Relaxed point defects in HfPtNi2 (Cmcm)

Each is one defect in a periodic cell, named by the atoms that it adds and removes. Nearby atoms may have rearranged, and its site needn't be the most stable one. Unless it was free, the lattice is the bulk crystal's, which may come from another functional.

One Ni vacancy (Hf16Ni31Pt16), relaxed in r2SCAN:
63
Lattice="5.4593 0 8.7778 -5.4593 0 8.7778 -5.4593 -9.2334 0" pbc="T T T"
Hf -2.755 -7.753 3.244
Pt -5.452 -7.761 3.286
Ni -4.037 -5.359 3.281
Ni -1.405 -5.348 3.292
Pt -2.724 -3.141 3.287
Hf 0.007 -3.113 3.284
Ni -1.296 -0.72 3.284
Ni 1.319 -0.739 3.328
Ni -6.798 -8.508 5.51
Ni -4.142 -8.505 5.481
Hf -5.454 -6.106 5.477
Pt -2.723 -6.109 5.472
Ni -4.039 -3.892 5.486
Ni -1.415 -3.892 5.486
Hf -2.736 -1.489 5.477
Pt -0.014 -1.478 5.505
Ni -4.141 -0.739 7.644
Hf -8.215 -7.753 7.728
Pt -5.465 -7.752 7.675
Pt 0.008 -7.761 7.686
Hf -2.735 -7.747 7.679
Ni 1.422 -5.359 7.691
Ni -6.864 -5.348 7.68
Ni -4.035 -5.339 7.675
Ni -1.413 -5.349 7.684
Hf -5.452 -3.113 7.689
Pt -2.725 -3.129 7.687
Hf 0.003 -3.136 7.682
Pt 2.735 -3.141 7.685
Ni -1.344 -0.718 7.705
Ni 1.306 -0.729 7.686
Ni 4.163 -0.72 7.688
Ni -6.709 -8.495 9.875
Ni -4.141 -8.503 9.875
Ni -1.34 -8.496 9.875
Hf 0.024 -6.153 9.875
Pt -8.164 -6.061 9.875
Hf -5.44 -6.093 9.875
Pt -2.717 -6.088 9.875
Ni -6.852 -3.864 9.875
Ni -4.031 -3.868 9.875
Ni -1.408 -3.885 9.875
Ni 1.408 -3.89 9.875
Pt -0.006 -1.488 9.875
Hf 2.729 -1.479 9.875
Pt -5.435 -1.393 9.875
Hf -2.768 -1.434 9.875
Ni -1.344 -0.718 12.045
Pt -5.465 -7.752 12.075
Hf -2.735 -7.747 12.071
Ni -4.035 -5.339 12.075
Ni -1.413 -5.349 12.066
Pt -2.725 -3.129 12.063
Hf 0.003 -3.136 12.068
Ni 1.306 -0.729 12.064
Ni -6.798 -8.508 14.24
Pt -0.014 -1.478 14.245
Ni -4.142 -8.505 14.269
Hf -5.454 -6.106 14.273
Pt -2.723 -6.109 14.278
Ni -4.039 -3.892 14.264
Ni -1.415 -3.892 14.264
Hf -2.736 -1.489 14.273
